Relaxed structures: P21/m ZrSe3(001) on Fd-3m Si(110)

3 cells of ZrSe3(001) on 3 of Si(110), with [1-10] along [1-1-2]; the film is strained by +2.1% and +0.2% in the plane and −0.2% along its normal. The learned potential PET-MAD placed the film on the substrate, for up to three pairs of terminations. DFT then relaxed up to 6 Å on each side of the interface, with the rest of the substrate held and the rest of the film rigid, and the same atoms of each slab alone.

The interface (6 H, 54 Se, 72 Si and 18 Zr atoms), relaxed in r2SCAN+rVV10:
150
Lattice="3.8403 5.431 0 -7.6806 5.431 0 0 0 64" pbc="T T F"
H 0.008 2.223 7.198
H -5.749 4.58 7.198
H -1.909 4.58 7.198
H 1.932 4.58 7.198
H -3.832 7.654 7.198
H 0.008 7.654 7.198
Si 0.008 1.355 8.415
Si -5.753 5.451 8.414
Si -1.913 5.451 8.414
Si 1.927 5.451 8.414
Si -3.832 6.786 8.415
Si 0.008 6.786 8.415
Si -3.835 2.723 10.314
Si 0.006 2.723 10.314
Si -5.754 4.077 10.313
Si -1.914 4.077 10.313
Si 1.927 4.077 10.313
Si -3.835 8.154 10.314
Si 0.004 1.359 12.227
Si -5.758 5.435 12.228
Si -1.918 5.435 12.228
Si 1.922 5.435 12.228
Si -3.836 6.79 12.227
Si 0.004 6.79 12.227
Si -3.84 2.716 14.141
Si 0 2.716 14.141
Si -5.76 4.073 14.141
Si -1.92 4.073 14.141
Si 1.92 4.073 14.141
Si -3.84 8.146 14.141
Si 0 1.358 16.061
Si -5.76 5.431 16.061
Si -1.92 5.431 16.061
Si 1.92 5.431 16.061
Si -3.84 6.789 16.061
Si 0 6.789 16.061
Si -3.84 2.716 17.982
Si 0 2.716 17.982
Si -5.76 4.073 17.982
Si -1.92 4.073 17.982
Si 1.92 4.073 17.982
Si -3.84 8.146 17.982
Si 0 1.358 19.902
Si -5.76 5.431 19.902
Si -1.92 5.431 19.902
Si 1.92 5.431 19.902
Si -3.84 6.789 19.902
Si 0 6.789 19.902
Si -3.84 2.716 21.822
Si 0 2.716 21.822
Si -5.76 4.073 21.822
Si -1.92 4.073 21.822
Si 1.92 4.073 21.822
Si -3.84 8.146 21.822
Si 0 1.358 23.742
Si -5.76 5.431 23.742
Si -1.92 5.431 23.742
Si 1.92 5.431 23.742
Si -3.84 6.789 23.742
Si 0 6.789 23.742
Si -1.883 4.034 25.632
Si 1.925 4.06 25.631
Si -3.834 8.143 25.636
Si -3.829 2.715 25.689
Si 0.034 2.674 25.703
Si -1.913 9.496 25.697
Si -1.88 5.411 27.505
Si 1.933 5.458 27.502
Si -3.807 6.715 27.483
Si 0.046 1.289 27.649
Si 0.015 6.786 27.629
Si -5.722 5.363 27.687
Si 1.952 3.993 29.272
Si -3.842 8.099 29.33
Si -1.89 4.083 29.409
Si 0.015 2.768 29.475
Si -3.78 2.721 29.577
Si -1.911 9.393 29.645
Se -4.413 6.56 30.897
Se -1.417 5.566 31.051
Se 2.417 5.009 31.207
Se 0.001 2.499 31.804
Se 0.63 7.621 31.78
Se -2.303 9.728 31.951
Zr 0.469 4.954 32.929
Zr -5.769 6.723 33.165
Zr -0.74 8.537 33.727
Se 3.038 5.804 34.237
Se -3.339 7.574 34.228
Se -2.111 4.024 34.264
Se 1.105 3.127 35.049
Se -0.132 6.498 35.24
Se -5.371 5.057 35.315
Zr -1.484 2.168 36.194
Zr -2.764 5.789 36.194
Zr -4.044 9.409 36.194
Se 0.244 0.834 37.799
Se -3.182 3.513 37.846
Se -1.036 4.455 37.799
Se 1.939 5.324 37.846
Se -4.462 7.134 37.846
Se -2.316 8.076 37.799
Se 0.963 3.127 41.036
Se -5.437 4.938 41.036
Se -0.317 6.748 41.036
Se -1.178 2.179 41.095
Se -2.458 5.799 41.095
Se -3.738 9.42 41.095
Zr 0.555 0.846 42.697
Zr -0.725 4.467 42.697
Zr -2.005 8.088 42.697
Se -3.29 3.564 43.665
Se 1.83 5.374 43.665
Se -4.57 7.185 43.665
Se -0.086 2.66 44.664
Se -1.366 6.28 44.664
Se -2.646 9.901 44.664
Zr 2.471 3.566 45.633
Zr -3.93 5.376 45.633
Zr 1.19 7.187 45.633
Se -2.202 4.043 47.239
Se 2.918 5.853 47.239
Se -3.483 7.663 47.239
Se -4.348 3.101 47.286
Se 0.772 4.911 47.286
Se -5.628 6.722 47.286
Se -2.344 1.766 50.535
Se -0.203 2.715 50.476
Se -3.624 5.387 50.535
Se -1.483 6.336 50.476
Se -4.904 9.008 50.535
Se -2.763 9.956 50.476
Zr -0.611 0.434 52.137
Zr -1.891 4.055 52.137
Zr -3.171 7.676 52.137
Se 0.662 4.958 53.117
Se -5.738 6.768 53.117
Se -0.618 8.579 53.117
Se -1.253 2.246 54.09
Se -2.533 5.867 54.09
Se -3.813 9.487 54.09
Zr 1.3 3.149 55.083
Zr -5.101 4.959 55.083
Zr 0.02 6.769 55.083
Se -3.352 3.536 56.691
Se -0.438 4.574 56.701
Se 1.768 5.346 56.691
Se -6.838 6.384 56.701
Se -4.632 7.157 56.691
Se -1.718 8.194 56.701

The strained slab of P21/m ZrSe3(001) alone (54 Se and 18 Zr atoms), relaxed in r2SCAN+rVV10:
72
Lattice="3.8403 5.431 0 -7.6806 5.431 0 0 0 38.4" pbc="T T F"
Se 0.101 2.312 6.682
Se -4.085 4.896 6.686
Se -1.178 5.932 6.682
Se 1.036 6.706 6.687
Se -5.365 8.517 6.687
Se -2.458 9.553 6.682
Zr 0.567 4.509 8.294
Zr -5.833 6.319 8.294
Zr -0.713 8.13 8.294
Se -1.994 3.603 9.268
Se 3.126 5.413 9.268
Se -3.274 7.224 9.268
Se 1.208 2.699 10.261
Se -5.192 4.509 10.261
Se -0.072 6.319 10.261
Zr -1.354 1.794 11.23
Zr -2.634 5.414 11.23
Zr -3.914 9.035 11.23
Se -0.906 4.081 12.836
Se -7.307 5.891 12.836
Se -2.186 7.701 12.836
Se -3.052 3.139 12.882
Se 2.068 4.949 12.882
Se -4.332 6.76 12.882
Se -1.048 1.804 16.131
Se 1.093 2.753 16.072
Se -5.307 4.563 16.072
Se -2.328 5.425 16.131
Se -0.187 6.374 16.072
Se -3.608 9.046 16.131
Zr -0.595 4.093 17.733
Zr -6.995 5.903 17.733
Zr -1.875 7.713 17.733
Se -3.16 3.19 18.702
Se 1.96 5 18.702
Se -4.441 6.81 18.702
Se 0.044 2.285 19.7
Se -1.236 5.906 19.7
Se -2.516 9.527 19.7
Zr -3.8 5.002 20.67
Zr 1.32 6.812 20.67
Zr -5.08 8.623 20.67
Se -2.073 3.668 22.275
Se 0.902 4.537 22.322
Se 3.048 5.479 22.275
Se -5.498 6.347 22.322
Se -3.353 7.289 22.275
Se -0.378 8.158 22.322
Se -0.073 2.341 25.512
Se -1.353 5.961 25.512
Se -2.633 9.582 25.512
Se -3.494 5.013 25.571
Se 1.626 6.823 25.571
Se -4.774 8.633 25.571
Zr -1.761 3.681 27.173
Zr 3.359 5.491 27.173
Zr -3.041 7.301 27.173
Se 0.792 4.583 28.154
Se -5.608 6.394 28.154
Se -0.488 8.204 28.154
Se -1.123 1.872 29.127
Se -2.404 5.492 29.127
Se -3.684 9.113 29.127
Zr 1.43 2.775 30.12
Zr -4.971 4.585 30.12
Zr 0.149 6.395 30.12
Se -3.222 3.162 31.727
Se -0.308 4.199 31.737
Se 1.898 4.972 31.727
Se -6.708 6.01 31.737
Se -4.502 6.782 31.727
Se -1.588 7.82 31.737
